Relaxed structures from a DFT study of an O vacancy in amorphous In-Zn oxide (In:Zn = 2:1)

They can include metastable forms and reference structures, such as a clean host or a free molecule. Learned potentials proposed many of the starting structures, and made any amorphous part.

A periodic cell (In48O95Zn24, charge +2), relaxed in r2SCAN:
167
Lattice="13.0532 0 0 0 13.0532 0 0 0 13.0532" pbc="T T T"
Zn 1.097 4.943 0.094
Zn 4.68 4.471 0.18
O 9.793 8.9 0.196
O 6.581 3.745 0.336
O 0.148 7.693 0.329
In 0.981 12.104 0.317
Zn 10.223 10.832 0.419
O 4.777 11.45 0.441
O 4.913 6.305 0.482
O 5.261 1.019 0.626
Zn 6.606 10.624 0.688
In 11.121 0.738 0.801
O 11.997 11.823 0.834
O 9.274 12.748 0.761
O 12.512 4.957 1.133
In 7.41 5.508 1.063
O 2.535 0.405 1.156
O 9.389 4.64 1.229
Zn 3.352 7.16 1.179
O 13.019 1.6 1.311
O 3.291 9.01 1.367
O 3.982 3.267 1.617
O 7.792 7.482 1.636
Zn 5.902 2.516 1.748
O 2.115 5.774 1.72
Zn 7.99 0.125 2.096
In 4.455 12.754 2.061
In 0.019 6.937 2.231
Zn 9.603 8.437 2.242
O 7.037 11.464 2.29
O 10.541 2.019 2.384
Zn 8.883 3.049 2.396
In 12.347 3.268 2.356
O 1.153 11.524 2.386
O 10.167 10.393 2.46
O 10.986 7.147 2.553
O 7.383 1.866 2.747
In 1.024 0.566 2.794
In 12.183 10.784 2.804
Zn 10.136 5.523 2.92
O 0.41 9.005 2.855
In 2.876 4.293 3.035
O 6.326 5.453 3.012
In 2.434 9.935 2.991
In 6.606 7.564 3.379
O 3.858 11.487 3.565
O 1.021 3.502 3.701
O 12.227 12.959 3.732
O 11.457 4.362 3.843
O 8.347 8.769 3.848
In 8.56 10.865 3.808
O 8.906 4.324 3.902
O 8.912 12.95 3.932
Zn 10.574 0.915 4.111
O 2.403 1.107 4.129
O 0.657 6.677 4.273
O 5.213 0.862 4.389
O 5.189 8.617 4.496
Zn 5.201 10.532 4.676
In 7.22 0.654 4.949
In 7.178 4.802 4.876
O 12.128 10.282 4.918
O 3.587 4.023 4.999
In 0.402 8.607 4.974
O 2.341 9.362 4.986
In 13.006 4.973 5.057
O 6.868 11.402 5.068
In 3.487 12.861 5.35
Zn 4.828 2.532 5.401
Zn 10.146 3.715 5.366
O 7.102 6.812 5.378
Zn 12.724 12.147 5.394
In 1.779 2.457 5.57
O 10.15 1.824 5.768
In 8.726 8.134 5.796
O 6.692 2.963 5.887
O 9.337 10.295 5.999
O 1.464 12.116 6.181
O 4.34 11.302 6.395
O 11.609 4.558 6.514
In 5.415 7.882 6.479
O 3.471 1.614 6.616
O 1.236 4.245 6.57
O 8.817 4.826 6.633
O 10.554 7.697 6.56
O 0.178 1.706 6.705
In 11.254 9.92 6.818
O 7.955 0.09 6.918
In 2.364 10.219 6.903
In 7.617 10.954 6.944
In 3.085 5.094 6.961
O 0.369 9.096 7.065
O 11.628 12.24 7.064
O 4.995 5.945 7.164
O 7.229 8.791 7.236
In 10.071 0.587 7.454
In 7.792 3.442 7.694
In 10.427 5.86 7.681
O 4.064 9.056 7.745
In 0.523 0.006 7.895
In 12.63 3.298 7.911
O 2.277 6.57 8.159
Zn 0.631 7.532 8.259
In 4.672 11.386 8.53
O 2.61 11.53 8.628
In 3.632 1.705 8.744
O 8.888 2.009 8.683
O 3.584 3.79 8.67
O 5.234 0.434 8.771
O 6.799 11.25 8.836
Zn 5.232 5.056 8.897
O 12.037 6.776 8.941
O 11.024 9.75 8.859
In 7.331 0.407 8.968
Zn 7.615 7.9 8.962
O 11.003 4.239 9.058
O 9.072 6.636 9.209
O 1.7 1.129 9.33
O 11.852 1.492 9.344
O 6.556 3.797 9.283
In 3.503 7.86 9.371
O 9.35 12.592 9.357
O 0.758 3.878 9.589
Zn 12.912 9.887 9.65
O 0.07 11.778 9.554
O 1.484 8.73 9.67
Zn 9.613 10.735 9.812
O 5.867 8.137 9.851
In 10.571 8.001 10.021
In 10.238 2.732 10.328
O 4.247 5.994 10.292
O 8.598 9.142 10.262
In 12.373 5.3 10.445
In 2.697 4.536 10.501
In 2.047 12.308 10.488
In 6.638 10.002 10.65
In 11.629 12.775 10.626
O 4.698 10.967 10.702
Zn 8.856 5.653 10.932
O 7.046 1.051 11.047
In 0.405 2.27 10.952
O 12.184 8.795 11.146
O 3.55 0.582 11.273
In 6.699 3.16 11.319
O 8.714 3.782 11.26
O 1.212 5.91 11.401
O 10.324 11.407 11.54
O 4.496 3.395 11.608
O 10.737 6.303 11.637
In 1.163 8.076 11.642
O 3.38 8.152 11.622
O 0.378 0.319 11.747
O 11.836 3.595 11.68
In 5.444 7.145 11.702
O 10.459 1.155 11.809
In 5.384 12.793 11.837
In 8.753 12.924 11.783
O 1.863 10.814 12.028
O 7.187 11.573 11.997
O 7.464 6.431 12.065
O 1.841 3.305 12.197
In 3.755 9.974 12.524
O 6.265 9.053 12.584
Zn 11.395 7.961 12.81
Zn 8.078 8.189 12.812
In 3.33 1.936 12.919
Zn 10.839 4.735 13.004

A periodic cell (In48O95Zn24, charge +2), relaxed in r2SCAN:
167
Lattice="13.0532 0 0 0 13.0532 0 0 0 13.0532" pbc="T T T"
Zn 4.725 4.451 0.113
Zn 1.119 4.936 0.055
O 9.789 8.895 0.181
O 0.136 7.735 0.326
In 0.973 12.126 0.297
O 6.637 3.731 0.382
Zn 10.233 10.823 0.409
O 4.775 11.441 0.428
O 4.916 6.279 0.484
O 5.271 0.997 0.625
Zn 6.606 10.609 0.683
O 9.277 12.739 0.744
In 11.118 0.733 0.783
O 12.003 11.822 0.822
O 2.523 0.442 1.098
O 12.52 4.944 1.084
In 7.426 5.506 1.074
O 9.403 4.628 1.232
Zn 3.357 7.146 1.167
O 13.021 1.594 1.283
O 3.306 9 1.359
O 3.998 3.269 1.59
O 7.796 7.485 1.623
Zn 5.907 2.502 1.749
O 2.107 5.768 1.697
In 4.387 12.756 2.017
Zn 7.993 0.094 2.092
In 0.032 6.927 2.205
Zn 9.617 8.423 2.229
In 12.348 3.267 2.323
O 7.089 11.409 2.284
O 10.547 2.009 2.373
Zn 8.876 3.027 2.385
O 1.18 11.535 2.36
O 11.002 7.133 2.538
O 10.196 10.374 2.451
In 1.03 0.579 2.782
O 7.383 1.832 2.755
O 0.43 9.002 2.84
In 12.209 10.776 2.787
Zn 10.145 5.511 2.908
In 2.89 4.279 3.01
O 6.333 5.467 3.015
In 2.449 9.933 2.978
In 6.609 7.571 3.368
O 3.87 11.5 3.553
O 1.031 3.484 3.672
O 12.244 12.95 3.715
O 11.465 4.348 3.821
O 8.366 8.743 3.842
In 8.593 10.841 3.805
O 8.905 4.309 3.887
O 8.938 12.93 3.923
Zn 10.59 0.908 4.112
O 2.429 1.094 4.112
O 0.675 6.66 4.248
O 5.233 0.865 4.47
O 5.19 8.629 4.469
Zn 5.221 10.543 4.649
In 7.242 0.618 4.947
In 7.183 4.805 4.866
O 12.149 10.262 4.907
O 3.586 4.008 4.993
In 13.014 4.958 5.029
In 0.419 8.588 4.953
O 2.353 9.359 4.968
O 6.888 11.392 5.059
Zn 10.143 3.705 5.347
O 7.075 6.812 5.388
Zn 12.736 12.133 5.375
In 3.503 12.859 5.365
Zn 4.839 2.528 5.462
In 1.802 2.459 5.552
O 10.191 1.82 5.776
In 8.71 8.123 5.798
O 6.678 3.019 5.929
O 9.338 10.275 5.986
O 1.475 12.098 6.169
O 4.353 11.276 6.399
O 11.611 4.561 6.489
O 10.55 7.696 6.537
In 5.399 7.886 6.452
O 1.239 4.253 6.552
O 8.828 4.84 6.604
O 3.451 1.607 6.65
O 0.193 1.696 6.661
In 11.258 9.9 6.794
O 7.995 0.075 6.911
In 2.368 10.204 6.894
In 7.632 10.953 6.941
In 3.083 5.076 6.963
O 11.642 12.208 7.039
O 0.4 9.02 7.054
O 4.932 5.984 7.211
O 7.209 8.796 7.23
In 10.126 0.607 7.49
In 7.798 3.49 7.707
In 10.423 5.865 7.652
O 3.986 8.962 7.698
In 0.519 0.001 7.868
In 12.564 3.253 7.866
Zn 0.65 7.496 8.296
O 2.226 6.352 8.444
In 4.676 11.447 8.523
O 2.617 11.542 8.611
O 5.248 0.472 8.747
O 8.846 2.016 8.683
O 3.599 3.784 8.664
In 3.612 1.706 8.801
O 11.015 9.738 8.833
O 6.791 11.255 8.825
In 7.344 0.411 8.947
Zn 5.233 5.049 8.937
O 12.012 6.769 8.922
Zn 7.59 7.891 8.949
O 10.946 4.221 9.027
O 11.722 1.422 9.167
O 9.052 6.631 9.188
O 1.656 1.139 9.331
O 6.662 3.933 9.343
In 3.525 7.856 9.396
O 9.346 12.581 9.362
O 0.665 3.855 9.54
O 0.07 11.769 9.534
Zn 12.893 9.878 9.623
O 1.488 8.744 9.654
O 5.842 8.136 9.847
Zn 9.611 10.722 9.8
In 10.547 7.995 10.003
O 8.582 9.136 10.242
In 10.223 2.702 10.303
In 2.511 4.759 10.255
O 4.257 5.977 10.341
In 12.288 5.285 10.422
In 2.033 12.298 10.471
In 6.627 10 10.636
In 11.619 12.773 10.582
O 4.691 10.969 10.685
Zn 8.82 5.631 10.895
O 7.069 1.025 11.036
In 0.458 2.294 10.978
O 12.162 8.79 11.12
O 3.555 0.577 11.216
In 6.759 3.136 11.348
O 8.768 3.769 11.318
O 1.1 5.947 11.374
O 10.34 11.387 11.524
O 4.639 3.283 11.621
O 11.836 3.555 11.649
O 10.707 6.291 11.627
In 1.137 8.107 11.633
O 3.358 8.144 11.625
O 0.359 0.334 11.713
In 5.451 7.137 11.716
O 10.47 1.133 11.778
In 5.393 12.793 11.827
In 8.76 12.893 11.763
O 1.856 10.818 12.021
O 7.184 11.554 11.993
O 1.918 3.379 12.099
O 7.466 6.425 12.059
In 3.749 9.968 12.515
O 6.253 9.043 12.57
Zn 11.382 7.944 12.792
Zn 8.077 8.184 12.8
In 3.374 1.968 12.856
Zn 10.819 4.704 12.977

A periodic cell (In48O95Zn24, charge +2), relaxed in HSE06:
167
Lattice="13.0532 0 0 0 13.0532 0 0 0 13.0532" pbc="T T T"
Zn 4.745 4.455 0.124
Zn 1.122 4.938 0.064
O 9.798 8.901 0.176
O 0.146 7.71 0.319
In 0.948 12.166 0.282
O 6.654 3.743 0.388
Zn 10.243 10.827 0.399
O 4.772 11.421 0.401
O 4.891 6.293 0.457
O 5.24 0.969 0.623
Zn 6.603 10.608 0.665
O 9.28 12.736 0.713
In 11.102 0.736 0.776
O 12.003 11.842 0.828
O 2.488 0.47 1.074
O 12.522 4.91 1.091
In 7.449 5.508 1.083
O 9.403 4.609 1.243
Zn 3.354 7.157 1.173
O 13.002 1.575 1.314
O 3.282 9.018 1.343
O 3.998 3.268 1.585
O 7.805 7.484 1.63
Zn 5.923 2.473 1.713
O 2.112 5.766 1.715
In 4.289 12.725 1.939
Zn 8.005 0.05 2.085
In 0.028 6.941 2.204
Zn 9.641 8.414 2.22
In 12.347 3.253 2.336
O 7.149 11.345 2.276
O 1.184 11.546 2.332
O 10.55 1.989 2.378
Zn 8.871 3.004 2.413
O 11.008 7.102 2.502
O 10.222 10.361 2.457
O 7.384 1.786 2.728
In 1.014 0.565 2.797
O 0.428 9.018 2.836
In 12.215 10.786 2.792
Zn 10.164 5.476 2.908
In 2.887 4.259 3.001
O 6.379 5.489 3.021
In 2.437 9.95 2.957
In 6.644 7.57 3.384
O 3.874 11.528 3.531
O 1.034 3.479 3.669
O 12.253 12.919 3.733
O 11.477 4.323 3.837
In 8.612 10.798 3.798
O 8.912 4.288 3.912
O 8.406 8.712 3.859
O 8.939 12.884 3.93
Zn 10.585 0.882 4.119
O 2.408 1.077 4.125
O 0.629 6.676 4.244
O 5.218 8.616 4.473
O 5.264 0.879 4.591
Zn 5.194 10.534 4.643
In 7.229 0.479 4.944
In 7.203 4.825 4.873
In 0.442 8.603 4.944
O 2.353 9.404 4.944
O 12.15 10.244 4.917
O 3.574 4.009 4.977
In 13.021 4.959 5.021
O 6.896 11.329 5.062
Zn 10.152 3.691 5.377
O 7.089 6.814 5.406
Zn 12.741 12.105 5.399
In 3.509 12.88 5.376
In 1.806 2.47 5.547
Zn 4.857 2.557 5.516
O 10.223 1.802 5.787
In 8.71 8.118 5.819
O 6.613 3.186 6.026
O 9.337 10.257 6.008
O 1.474 12.105 6.209
O 4.339 11.29 6.4
O 1.256 4.271 6.528
O 11.638 4.579 6.496
In 5.399 7.882 6.451
O 8.866 4.84 6.632
O 10.538 7.698 6.56
O 3.429 1.621 6.655
O 0.216 1.721 6.681
In 11.259 9.883 6.791
O 7.993 0.047 6.906
In 2.377 10.212 6.89
In 3.087 5.079 6.957
O 0.425 9.006 7.034
In 7.635 10.928 6.95
O 11.632 12.21 7.049
O 4.902 6.007 7.22
O 7.203 8.786 7.232
In 10.114 0.609 7.497
In 7.788 3.549 7.746
In 10.438 5.867 7.656
O 3.958 8.928 7.67
In 0.489 0.018 7.871
In 12.564 3.262 7.861
Zn 0.646 7.496 8.291
O 2.22 6.34 8.451
In 4.674 11.485 8.525
O 2.634 11.502 8.636
O 5.24 0.499 8.739
O 8.807 2.026 8.667
O 3.593 3.791 8.667
In 3.596 1.72 8.783
O 11.036 9.736 8.826
O 6.766 11.257 8.804
In 7.334 0.414 8.933
O 12.012 6.757 8.93
O 10.95 4.207 9.02
Zn 5.214 5.067 8.95
Zn 7.595 7.9 8.959
O 11.674 1.402 9.132
O 9.07 6.644 9.197
O 1.66 1.136 9.325
O 6.691 4.026 9.389
In 3.516 7.865 9.387
O 9.305 12.587 9.363
O 0.655 3.846 9.535
O 0.075 11.791 9.544
Zn 12.899 9.897 9.647
O 1.472 8.729 9.662
Zn 9.638 10.732 9.797
O 5.839 8.14 9.852
In 10.555 7.998 9.986
In 2.478 4.805 10.206
O 8.583 9.159 10.22
In 10.216 2.694 10.286
O 4.229 5.999 10.348
In 12.263 5.271 10.419
In 2.038 12.321 10.457
In 6.625 10.006 10.63
In 11.632 12.804 10.584
O 4.705 10.979 10.681
Zn 8.81 5.63 10.897
O 7.067 1.027 11.027
In 0.477 2.324 10.999
O 12.155 8.773 11.117
O 3.561 0.575 11.22
O 8.78 3.759 11.307
In 6.775 3.138 11.353
O 1.072 5.928 11.364
O 10.366 11.414 11.504
O 4.679 3.269 11.64
O 11.838 3.542 11.632
O 10.71 6.275 11.629
In 1.12 8.064 11.616
O 3.335 8.169 11.606
O 0.346 0.375 11.705
In 5.451 7.15 11.713
In 8.764 12.891 11.736
O 10.461 1.14 11.771
In 5.397 12.792 11.811
O 1.86 10.887 12.019
O 7.183 11.566 11.974
O 1.937 3.389 12.093
O 7.459 6.419 12.069
O 6.275 9.041 12.549
In 3.713 9.982 12.489
In 3.392 1.983 12.833
Zn 11.38 7.922 12.785
Zn 8.079 8.176 12.81
Zn 10.822 4.696 12.981

A periodic cell (In48O95Zn24, charge +2), relaxed in r2SCAN:
167
Lattice="13.0532 0 0 0 13.0532 0 0 0 13.0532" pbc="T T T"
Zn 10.807 4.894 0.04
Zn 4.665 4.484 0.181
Zn 1.144 5.22 0.165
O 9.823 8.915 0.168
In 0.983 12.075 0.231
O 6.579 3.767 0.311
O 0.188 7.605 0.301
Zn 10.254 10.849 0.348
O 4.795 11.467 0.433
O 4.925 6.32 0.463
Zn 6.63 10.632 0.618
O 5.307 1.01 0.677
O 9.264 12.768 0.68
In 11.08 0.761 0.784
O 12.003 11.874 0.802
O 2.39 0.444 1.013
In 7.379 5.551 1.034
O 12.957 1.773 1.092
O 12.523 5.031 1.176
Zn 3.416 7.218 1.211
O 9.36 4.719 1.279
O 3.288 9.062 1.318
O 7.774 7.533 1.601
O 4.034 3.29 1.653
Zn 5.935 2.557 1.754
O 2.155 5.877 1.797
Zn 8.079 0.19 2.068
Zn 9.586 8.469 2.201
O 6.95 11.598 2.231
In 4.961 12.643 2.216
In 13.04 6.966 2.27
O 1.14 11.541 2.334
O 10.549 2.047 2.377
Zn 8.9 3.109 2.403
In 12.326 3.33 2.37
O 10.15 10.44 2.41
In 1.054 0.627 2.641
O 10.956 7.184 2.571
O 7.426 1.902 2.746
In 12.188 10.8 2.747
O 0.409 9.014 2.811
In 2.441 9.988 2.946
In 2.868 4.312 3.021
O 6.345 5.465 2.996
Zn 10.119 5.573 3.006
In 6.63 7.572 3.373
O 3.912 11.456 3.547
O 12.274 0.005 3.639
O 1.01 3.514 3.687
O 8.362 8.787 3.834
In 8.595 10.874 3.83
O 8.922 4.334 3.941
O 11.456 4.391 3.894
O 8.944 12.945 3.879
Zn 10.602 0.934 4.103
O 2.388 1.112 4.062
O 5.29 0.799 4.267
O 0.585 6.67 4.315
O 5.204 8.574 4.508
Zn 5.198 10.475 4.735
O 12.131 10.313 4.847
In 7.171 4.795 4.864
In 0.4 8.628 4.939
O 2.35 9.35 4.925
In 7.313 0.72 4.963
O 3.612 4.036 4.957
O 6.886 11.374 5.035
In 13.003 4.952 5.146
Zn 4.833 2.503 5.252
Zn 12.753 12.178 5.286
In 3.477 12.836 5.254
Zn 10.153 3.691 5.41
O 7.152 6.801 5.359
In 1.757 2.42 5.535
O 10.032 1.791 5.728
O 6.694 2.914 5.824
In 8.782 8.115 5.779
O 9.367 10.277 5.97
O 1.494 12.074 6.084
O 4.336 11.312 6.366
O 3.525 1.61 6.485
O 10.598 7.647 6.546
In 5.471 7.83 6.487
O 1.266 4.179 6.615
O 11.64 4.429 6.601
O 0.157 1.671 6.65
O 8.821 4.798 6.661
In 11.293 9.966 6.79
O 7.995 0.056 6.899
In 3.115 5.079 6.908
In 2.399 10.174 6.851
In 7.641 10.937 6.92
O 0.362 9.111 7.022
O 11.639 12.209 6.966
O 5.055 5.875 7.137
O 7.285 8.766 7.221
In 10.127 0.633 7.489
In 7.72 3.448 7.682
In 10.466 5.81 7.689
O 4.116 9.018 7.697
In 0.544 12.982 7.785
O 2.297 6.623 7.996
In 12.701 3.152 8.058
Zn 0.621 7.521 8.198
In 4.665 11.364 8.502
In 3.666 1.719 8.609
O 2.611 11.346 8.631
O 5.229 0.412 8.704
O 8.795 2.014 8.673
O 3.521 3.792 8.66
O 11.05 9.744 8.833
O 6.782 11.218 8.791
In 7.306 0.394 8.928
Zn 5.174 5.05 8.917
O 12.072 6.737 8.945
O 11.568 1.391 9.036
Zn 7.654 7.888 8.955
O 1.806 0.994 9.077
O 11.053 4.223 9.123
O 9.111 6.626 9.198
O 6.455 3.733 9.255
In 3.487 7.845 9.32
O 9.269 12.57 9.39
O 0.08 11.79 9.505
O 1.473 8.681 9.62
Zn 12.952 9.903 9.635
O 5.889 8.113 9.819
Zn 9.655 10.721 9.815
O 0.701 3.614 9.897
In 10.615 7.994 9.992
In 10.177 2.73 10.283
O 4.182 5.984 10.29
O 8.627 9.129 10.27
In 2.075 12.384 10.401
In 12.382 5.267 10.479
In 11.669 12.85 10.525
In 2.677 4.425 10.558
In 6.651 9.999 10.608
O 4.728 10.988 10.69
Zn 8.864 5.663 10.924
O 7.031 1.045 11.032
O 12.216 8.817 11.14
O 8.667 3.794 11.208
O 3.569 0.607 11.277
In 6.671 3.147 11.299
O 1.222 5.916 11.357
O 10.411 11.443 11.495
O 4.478 3.39 11.616
O 10.74 6.345 11.635
In 1.19 8.089 11.609
O 3.396 8.191 11.577
O 0.387 0.375 11.661
O 10.51 1.183 11.748
In 5.429 7.157 11.669
In 8.782 12.919 11.678
In 0.279 2.429 11.806
O 11.681 3.677 11.816
In 5.397 12.797 11.839
O 1.858 10.826 11.92
O 7.464 6.446 12.038
O 7.226 11.563 11.961
O 1.941 3.465 12.488
O 6.29 9.054 12.546
In 3.754 10.024 12.477
Zn 11.436 7.982 12.791
Zn 8.108 8.202 12.75
In 3.41 1.909 12.983

A periodic cell (In48O95Zn24, charge +2), relaxed in HSE06:
167
Lattice="13.0532 0 0 0 13.0532 0 0 0 13.0532" pbc="T T T"
Zn 10.819 4.887 0.041
Zn 4.67 4.488 0.174
Zn 1.139 5.205 0.178
O 9.831 8.934 0.177
In 0.97 12.118 0.223
O 6.582 3.783 0.289
O 0.194 7.594 0.298
Zn 10.266 10.866 0.346
O 4.903 6.333 0.437
O 4.787 11.455 0.428
Zn 6.622 10.64 0.605
O 5.282 0.99 0.688
O 9.271 12.775 0.665
In 11.076 0.776 0.769
O 12.004 11.898 0.807
O 2.354 0.474 1.01
In 7.398 5.55 1.032
O 12.945 1.762 1.124
O 12.522 5.016 1.189
Zn 3.41 7.226 1.213
O 9.36 4.704 1.277
O 3.268 9.074 1.313
O 4.029 3.295 1.639
O 7.784 7.526 1.617
Zn 5.948 2.548 1.71
O 2.163 5.868 1.804
Zn 8.092 0.174 2.07
Zn 9.603 8.475 2.207
O 6.943 11.6 2.23
In 4.976 12.617 2.211
In 13.032 6.985 2.265
O 1.135 11.546 2.315
O 10.555 2.031 2.381
Zn 8.906 3.094 2.422
In 12.333 3.319 2.377
O 10.162 10.449 2.435
O 10.958 7.168 2.539
In 1.041 0.618 2.648
O 7.424 1.888 2.718
O 0.4 9.031 2.809
In 12.19 10.821 2.757
In 2.429 10.007 2.927
In 2.87 4.3 3.012
O 6.389 5.47 2.995
Zn 10.144 5.546 2.994
In 6.661 7.558 3.391
O 3.911 11.465 3.542
O 1.021 3.51 3.681
O 12.279 13.027 3.658
O 11.476 4.37 3.9
O 8.38 8.782 3.852
In 8.614 10.861 3.853
O 8.927 12.931 3.899
O 8.946 4.319 3.957
Zn 10.598 0.917 4.106
O 2.345 1.084 4.088
O 5.286 0.789 4.285
O 0.544 6.69 4.307
O 5.238 8.562 4.516
Zn 5.179 10.466 4.739
O 3.614 4.042 4.939
In 7.201 4.79 4.856
In 0.418 8.645 4.928
O 2.349 9.39 4.908
O 12.13 10.302 4.858
In 7.272 0.634 4.966
O 6.89 11.349 5.042
In 13.013 4.959 5.13
Zn 4.843 2.514 5.256
Zn 12.76 12.158 5.311
In 3.468 12.835 5.258
Zn 10.172 3.678 5.433
O 7.169 6.784 5.37
In 1.761 2.429 5.532
O 10.108 1.777 5.753
O 6.686 2.954 5.833
In 8.772 8.116 5.796
O 9.363 10.275 5.995
O 1.495 12.072 6.126
O 4.327 11.321 6.374
O 3.524 1.615 6.471
In 5.469 7.821 6.485
O 1.28 4.194 6.578
O 11.666 4.464 6.605
O 10.57 7.65 6.57
O 0.192 1.692 6.688
O 8.841 4.777 6.686
In 11.297 9.957 6.792
O 7.98 0.047 6.894
In 3.11 5.084 6.91
In 2.407 10.175 6.855
In 7.636 10.927 6.928
O 0.376 9.097 7.004
O 11.638 12.208 6.985
O 5.029 5.889 7.138
O 7.273 8.76 7.215
In 10.118 0.626 7.497
In 7.708 3.448 7.681
In 10.461 5.809 7.692
O 4.095 8.983 7.677
In 0.532 12.994 7.799
In 12.687 3.169 8.047
O 2.287 6.602 8.017
Zn 0.617 7.518 8.195
In 4.662 11.39 8.51
In 3.665 1.728 8.578
O 5.227 0.43 8.696
O 8.772 2.007 8.661
O 3.515 3.79 8.66
O 2.629 11.3 8.659
O 11.068 9.741 8.83
O 6.76 11.215 8.776
In 7.299 0.389 8.926
Zn 5.162 5.063 8.918
O 12.067 6.724 8.948
O 11.549 1.389 9.038
Zn 7.658 7.906 8.962
O 1.841 0.966 9.069
O 11.052 4.211 9.116
O 9.123 6.64 9.204
O 6.464 3.767 9.254
In 3.47 7.843 9.313
O 9.239 12.568 9.383
O 0.086 11.809 9.519
O 1.46 8.665 9.631
Zn 12.959 9.918 9.66
O 5.892 8.121 9.83
Zn 9.677 10.726 9.816
O 0.7 3.619 9.873
In 10.626 7.993 9.973
In 10.161 2.729 10.268
O 4.17 5.998 10.295
O 8.627 9.151 10.254
In 2.091 12.387 10.397
In 12.369 5.258 10.471
In 11.677 12.875 10.531
In 2.679 4.43 10.552
In 6.651 10.006 10.611
O 4.741 10.996 10.697
Zn 8.859 5.669 10.927
O 7.022 1.046 11.029
O 12.212 8.796 11.135
O 8.657 3.793 11.178
O 3.569 0.591 11.305
In 6.667 3.148 11.282
O 1.204 5.89 11.356
O 10.425 11.474 11.482
O 4.477 3.388 11.611
O 10.742 6.336 11.634
In 1.178 8.04 11.595
O 3.379 8.214 11.568
O 0.37 0.411 11.656
O 10.488 1.194 11.739
In 5.429 7.178 11.669
In 8.78 12.923 11.669
In 0.289 2.449 11.759
O 11.689 3.671 11.801
In 5.394 12.794 11.846
O 1.859 10.883 11.927
O 7.225 11.577 11.951
O 7.462 6.45 12.05
O 1.941 3.457 12.464
O 6.314 9.057 12.537
In 3.722 10.04 12.47
Zn 11.431 7.973 12.782
Zn 8.114 8.198 12.77
In 3.404 1.908 12.983

A periodic cell (In48O95Zn24, charge +2), relaxed in r2SCAN:
167
Lattice="13.0532 0 0 0 13.0532 0 0 0 13.0532" pbc="T T T"
Zn 4.676 4.491 0.095
O 9.557 9.046 0.153
In 0.963 12.124 0.329
O 6.601 3.776 0.4
O 1.26 7.039 0.395
Zn 10.239 10.88 0.447
O 4.658 6.303 0.53
O 4.771 11.49 0.455
O 5.255 1.05 0.702
Zn 6.597 10.654 0.707
O 9.31 12.899 0.834
In 11.159 0.848 0.859
O 12.5 4.873 0.862
O 12.001 11.896 0.889
In 7.452 5.511 1.05
O 2.49 0.436 1.135
O 9.419 4.636 1.23
Zn 3.061 7.113 1.307
O 13.043 1.684 1.36
O 3.365 9.027 1.412
O 3.943 3.325 1.628
O 7.715 7.495 1.611
Zn 5.901 2.573 1.794
O 10.988 7.26 1.788
In 0.059 6.803 2.111
Zn 9.485 8.524 2.149
In 4.367 12.783 2.051
Zn 7.968 0.188 2.15
O 7.129 11.472 2.29
In 12.45 3.451 2.375
O 1.157 11.455 2.402
O 10.689 2.201 2.547
Zn 8.949 3.111 2.469
O 10.2 10.405 2.466
Zn 10.273 5.67 2.716
In 1.015 0.567 2.816
O 7.433 1.969 2.796
O 2.097 6.092 2.75
In 12.209 10.75 2.825
O 0.374 8.775 2.921
O 6.497 5.393 3.039
In 2.487 9.901 3.007
In 2.91 4.266 3.146
O 12.087 5.38 3.438
In 6.59 7.54 3.385
O 3.892 11.513 3.587
O 0.978 3.462 3.819
O 8.371 8.765 3.817
In 8.596 10.889 3.819
O 12.254 12.936 3.755
O 9.257 4.463 3.938
O 8.954 12.989 3.953
O 2.469 1.096 4.096
Zn 10.638 0.915 4.173
O 5.284 0.896 4.507
O 5.207 8.628 4.5
Zn 5.244 10.544 4.667
In 7.376 4.807 4.866
O 12.14 10.259 4.91
In 7.281 0.66 5.025
O 2.322 9.434 4.987
O 3.617 3.967 5.094
In 0.148 5.129 5.149
In 0.417 8.624 5.064
O 6.901 11.413 5.069
O 7.113 6.811 5.384
Zn 12.771 12.114 5.414
In 3.553 12.87 5.37
Zn 4.886 2.537 5.532
Zn 10.091 3.652 5.505
In 1.796 2.373 5.607
O 10.186 1.791 5.844
In 8.693 8.171 5.798
O 6.767 3.014 5.929
O 0.771 6.863 5.995
O 9.324 10.303 6.006
O 1.517 12.151 6.181
O 11.607 4.53 6.34
O 4.396 11.296 6.438
O 10.552 7.745 6.488
In 5.4 7.877 6.482
O 0.138 1.6 6.636
O 1.264 4.115 6.638
O 8.818 4.825 6.639
O 3.48 1.566 6.686
In 11.225 9.945 6.848
In 3.088 5.093 6.928
In 2.406 10.265 6.906
O 8.005 0.06 6.963
In 7.601 10.957 6.964
O 11.635 12.161 7.061
O 4.963 5.98 7.221
O 7.202 8.807 7.242
O 0.361 9.371 7.22
In 10.132 0.563 7.561
In 10.446 5.913 7.587
O 3.967 8.96 7.693
In 12.527 3.201 7.783
In 7.754 3.517 7.777
In 0.531 13.03 7.905
Zn 0.654 7.376 8
O 2.273 6.31 8.441
O 3.663 3.779 8.645
In 4.679 11.49 8.572
O 8.789 2.015 8.719
O 2.618 11.546 8.657
O 5.268 0.504 8.801
In 3.615 1.716 8.837
O 10.893 4.179 8.894
O 11.99 6.796 8.852
O 6.786 11.255 8.855
In 7.357 0.381 9.012
Zn 5.228 5.109 8.98
Zn 7.588 7.905 8.986
O 11.071 9.725 8.952
O 11.66 1.364 9.129
O 9.074 6.665 9.156
Zn 0.024 9.89 9.219
O 1.664 1.131 9.353
O 6.751 4.121 9.446
In 3.484 7.866 9.385
O 9.348 12.557 9.405
O 0.619 3.781 9.458
O 1.393 8.622 9.614
O 0.085 11.773 9.576
O 5.839 8.134 9.879
Zn 9.622 10.703 9.899
In 2.446 4.787 10.101
In 10.616 7.984 10.086
In 10.202 2.675 10.268
In 12.198 5.243 10.282
O 8.568 9.133 10.288
O 4.203 5.973 10.377
In 2.045 12.302 10.525
In 11.634 12.767 10.631
In 6.598 10.007 10.666
O 4.695 11.035 10.717
Zn 8.689 5.631 10.811
In 0.486 2.299 10.96
O 7.081 1.046 11.093
O 0.963 5.946 11.076
O 3.541 0.608 11.269
In 6.77 3.155 11.394
O 8.808 3.778 11.372
O 11.812 3.52 11.53
O 3.347 8.242 11.525
O 10.579 6.199 11.57
In 1.101 8.037 11.6
O 12.104 8.529 11.562
O 10.344 11.425 11.593
O 0.363 0.36 11.746
O 4.662 3.251 11.662
O 10.489 1.157 11.809
In 5.306 7.16 11.78
In 8.772 12.931 11.849
In 5.39 12.829 11.872
O 7.197 11.574 12.026
O 1.923 3.44 12.057
O 7.362 6.425 12.057
O 1.865 10.834 12.067
O 6.128 9.089 12.603
In 3.755 9.966 12.579
Zn 10.713 4.563 12.839
Zn 1.005 5.055 12.826
Zn 7.931 8.213 12.755
In 3.347 2.006 12.898
Zn 11.009 7.72 12.932
